Relaxed structures from a DFT study of these cases:
- rutile TiO2 with 3 Si for Ti in 8 formula units; one quasi-random cell, stress-free
- anatase TiO2 with 3 Si for Ti in 8 formula units; one quasi-random cell, stress-free
- α-PbO2-type TiO2 with 3 Si for Ti in 8 formula units; one quasi-random cell, stress-free
- brookite TiO2 with 3 Si for Ti in 8 formula units; one quasi-random cell, stress-free

They can include metastable forms, forms that only their symmetry keeps from distorting, and reference structures, such as a clean host or a free molecule. Many lattices were held, and may come from another functional. Learned potentials proposed many of the starting structures, and made any amorphous part.

A crystal, started in the rutile structure (Ti5Si3O16), relaxed in PBEsol with the lattice free:
{"group": "P-1", "cell": {"a": 6.283, "b": 6.425, "c": 7.22, "alpha": 116.15, "beta": 115.56, "gamma": 90.07}, "sites": [["O", "2i", 0.0818, 0.2647, 0.5374], ["O", "2i", 0.1222, 0.4239, 0.2498], ["O", "2i", 0.1232, 0.8221, 0.2499], ["O", "2i", 0.2112, 0.0064, 0.0111], ["O", "2i", 0.3195, 0.5006, 0.0017], ["O", "2i", 0.3791, 0.7036, 0.7688], ["O", "2i", 0.3804, 0.0784, 0.7684], ["O", "2i", 0.4522, 0.2654, 0.5361], ["Si", "1d", 0.5, 0, 0], ["Si", "2i", 0.3814, 0.3479, 0.7646], ["Ti", "1c", 0, 0.5, 0], ["Ti", "2i", 0.1007, 0.1191, 0.255], ["Ti", "2i", 0.267, 0.7346, 0.5026]]}

A crystal, started in the rutile structure (Ti5Si3O16), relaxed in r2SCAN+rVV10 with the lattice free:
{"group": "P-1", "cell": {"a": 6.263, "b": 6.474, "c": 7.215, "alpha": 116.34, "beta": 115.57, "gamma": 90.06}, "sites": [["O", "2i", 0.0833, 0.2636, 0.5389], ["O", "2i", 0.1229, 0.4235, 0.2499], ["O", "2i", 0.1229, 0.822, 0.2484], ["O", "2i", 0.2101, 0.0046, 0.0076], ["O", "2i", 0.3205, 0.5002, 0.001], ["O", "2i", 0.3804, 0.7086, 0.7691], ["O", "2i", 0.3827, 0.0787, 0.77], ["O", "2i", 0.4534, 0.2645, 0.5382], ["Si", "1d", 0.5, 0, 0], ["Si", "2i", 0.3823, 0.3402, 0.7654], ["Ti", "1c", 0, 0.5, 0], ["Ti", "2i", 0.109, 0.1187, 0.2562], ["Ti", "2i", 0.2624, 0.7333, 0.5024]]}

A crystal, started in the rutile structure (Ti5Si3O16), relaxed in LDA with the lattice free:
{"group": "C2/m", "cell": {"a": 12.944, "b": 6.236, "c": 6.229, "beta": 118.59}, "sites": [["O", "4i", 0.0012, 0, 0.8171], ["O", "4i", 0.006, 0.5, 0.714], ["O", "4i", 0.2326, 0, 0.4228], ["O", "4i", 0.2333, 0, 0.0495], ["O", "8j", 0.1161, 0.3039, 0.1211], ["O", "8j", 0.126, 0.1986, 0.6253], ["Si", "2b", 0, 0.5, 0], ["Si", "4i", 0.1181, 0, 0.1206], ["Ti", "2c", 0, 0, 0.5], ["Ti", "4i", 0.1274, 0.5, 0.5953], ["Ti", "4i", 0.2472, 0.5, 0.2284]]}

A crystal, started in the columbite structure (16 O, 3 Si and 5 Ti atoms), relaxed in PBEsol with the lattice free:
24
Lattice="0.0378 0.0084 4.718 4.412 5.3295 0.0449 -4.4037 5.323 -0.0255" pbc="T T T"
O -1.228 2.011 0.361
O -0.993 4.573 0.378
O 3.422 4.64 0.439
O -1.191 7.329 0.417
Ti -0.015 0.803 1.226
Si -2.088 3.431 1.203
Ti 2.1 3.572 1.176
Ti 0.081 6.245 1.205
O -3.241 4.576 1.914
O 1.201 1.992 1.983
O 0.963 4.636 2.146
O 1.352 7.376 2.135
O -1.145 3.248 2.749
O -1.138 8.566 2.738
O -0.93 5.812 2.844
O 3.374 5.97 2.873
Ti -2.183 7.06 3.531
Si -0.052 4.429 3.574
Si 2.294 7.145 3.622
Ti 0.113 9.634 3.558
O 1.106 3.321 4.308
O -3.343 5.878 4.319
O 1.124 5.929 4.357
O 1.343 8.495 4.488

A crystal, started in the columbite structure (16 O, 3 Si and 5 Ti atoms), loosely relaxed in r2SCAN+rVV10 with the lattice free:
24
Lattice="0.0409 0.0224 4.6987 4.4551 5.3877 0.0629 -4.3613 5.3102 -0.0128" pbc="T T T"
O -1.204 2.033 0.356
O -0.968 4.567 0.373
O -1.128 7.352 0.445
O 3.457 4.702 0.47
Ti 0.014 0.833 1.218
Si -2.074 3.438 1.183
Ti 2.146 3.607 1.174
Ti 0.177 6.264 1.215
O -3.202 4.574 1.914
O 1.218 2.016 1.986
O 0.988 4.655 2.166
O 1.411 7.429 2.15
O -1.131 3.24 2.726
O -1.068 8.59 2.761
O -0.877 5.812 2.873
O 3.424 6.033 2.885
Si -0.085 4.376 3.541
Ti -2.11 7.062 3.544
Si 2.347 7.204 3.634
Ti 0.161 9.695 3.565
O 1.121 3.371 4.301
O -3.294 5.894 4.312
O 1.239 6.051 4.4
O 1.417 8.584 4.485

A crystal, started in the columbite structure (16 O, 3 Si and 5 Ti atoms), loosely relaxed in LDA with the lattice free:
24
Lattice="0.0362 0.0067 4.6904 4.3746 5.2777 0.0416 -4.3724 5.2763 -0.0259" pbc="T T T"
O -1.218 1.989 0.362
O -0.985 4.534 0.38
O 3.391 4.595 0.427
O -1.19 7.266 0.409
Ti -0.012 0.787 1.22
Si -2.069 3.399 1.199
Ti 2.082 3.54 1.168
Ti 0.068 6.19 1.202
O -3.219 4.538 1.9
O 1.185 1.978 1.968
O 0.954 4.598 2.13
O 1.338 7.305 2.12
O -1.137 3.221 2.739
O -1.134 8.485 2.71
O -0.932 5.763 2.822
O 3.346 5.905 2.855
Ti -2.177 7.006 3.508
Ti 0.11 9.544 3.534
Si -0.045 4.4 3.558
Si 2.272 7.072 3.6
O 1.095 3.281 4.277
O -3.318 5.818 4.294
O 1.102 5.858 4.323
O 1.325 8.409 4.461

A crystal, started in the brookite structure (16 O, 3 Si and 5 Ti atoms), relaxed in PBEsol with the lattice free:
24
Lattice="-0.0247 -0.0137 4.9777 -0.0098 5.2433 -0.0146 -8.9002 0.0165 0.0444" pbc="T T T"
O -6.902 2.079 0.22
O -6.497 4.71 0.163
Si -1.208 4.66 0.607
Ti -3.212 2.075 0.719
O -0.085 0.732 0.936
O -4.506 3.369 0.96
O -0.296 3.489 1.611
O -4.226 0.765 1.74
Ti -7.888 2.108 1.781
Ti -5.623 4.735 1.782
O -2.125 4.647 2.296
O -2.343 2.022 2.481
O -6.922 0.631 2.682
O -6.53 3.251 2.675
Si -1.217 3.25 3.139
Si -3.233 0.532 3.19
O -0.04 1.962 3.431
O -4.411 4.464 3.473
O -4.294 1.7 4.088
O -0.242 4.42 4.088
Ti -5.491 3.174 4.243
Ti -7.88 0.614 4.281
O -2.053 3.244 4.748
O -2.376 0.48 4.76

A crystal, started in the brookite structure (16 O, 3 Si and 5 Ti atoms), loosely relaxed in r2SCAN+rVV10 with the lattice free:
24
Lattice="-0.0235 -0.0133 4.9644 -0.008 5.238 -0.0142 -8.8841 0.0134 0.0421" pbc="T T T"
O -6.884 2.065 0.217
O -6.491 4.694 0.163
Si -1.205 4.658 0.604
Ti -3.194 2.072 0.719
O -0.092 0.731 0.932
O -4.491 3.368 0.953
O -0.3 3.492 1.602
O -4.211 0.768 1.734
Ti -7.875 2.117 1.781
Ti -5.606 4.738 1.782
O -2.121 4.645 2.291
O -2.334 2.024 2.477
O -6.901 0.641 2.675
O -6.526 3.257 2.668
Si -1.214 3.244 3.131
Si -3.229 0.521 3.182
O -0.043 1.962 3.42
O -4.399 4.455 3.458
O -4.284 1.69 4.071
O -0.243 4.411 4.07
Ti -5.481 3.153 4.236
Ti -7.865 0.597 4.273
O -2.367 0.474 4.742
O -2.044 3.245 4.733

A crystal, started in the brookite structure (16 O, 3 Si and 5 Ti atoms), loosely relaxed in LDA with the lattice free:
24
Lattice="-0.0236 -0.0134 4.939 -0.0094 5.2053 -0.0143 -8.8328 0.0159 0.0423" pbc="T T T"
O -6.844 2.066 0.213
O -6.45 4.676 0.156
Si -1.201 4.63 0.607
Ti -3.186 2.061 0.713
O -0.081 0.729 0.931
O -4.472 3.347 0.953
O -0.292 3.463 1.595
O -4.195 0.76 1.72
Ti -7.825 2.096 1.769
Ti -5.579 4.702 1.771
O -2.109 4.613 2.276
O -2.323 2.005 2.461
O -6.866 0.626 2.658
O -6.483 3.226 2.652
Si -1.206 3.223 3.116
Si -3.21 0.526 3.165
O -0.037 1.946 3.407
O -4.379 4.431 3.443
O -4.263 1.688 4.051
O -0.239 4.389 4.053
Ti -5.455 3.144 4.214
Ti -7.814 0.603 4.25
O -2.355 0.478 4.723
O -2.04 3.222 4.709
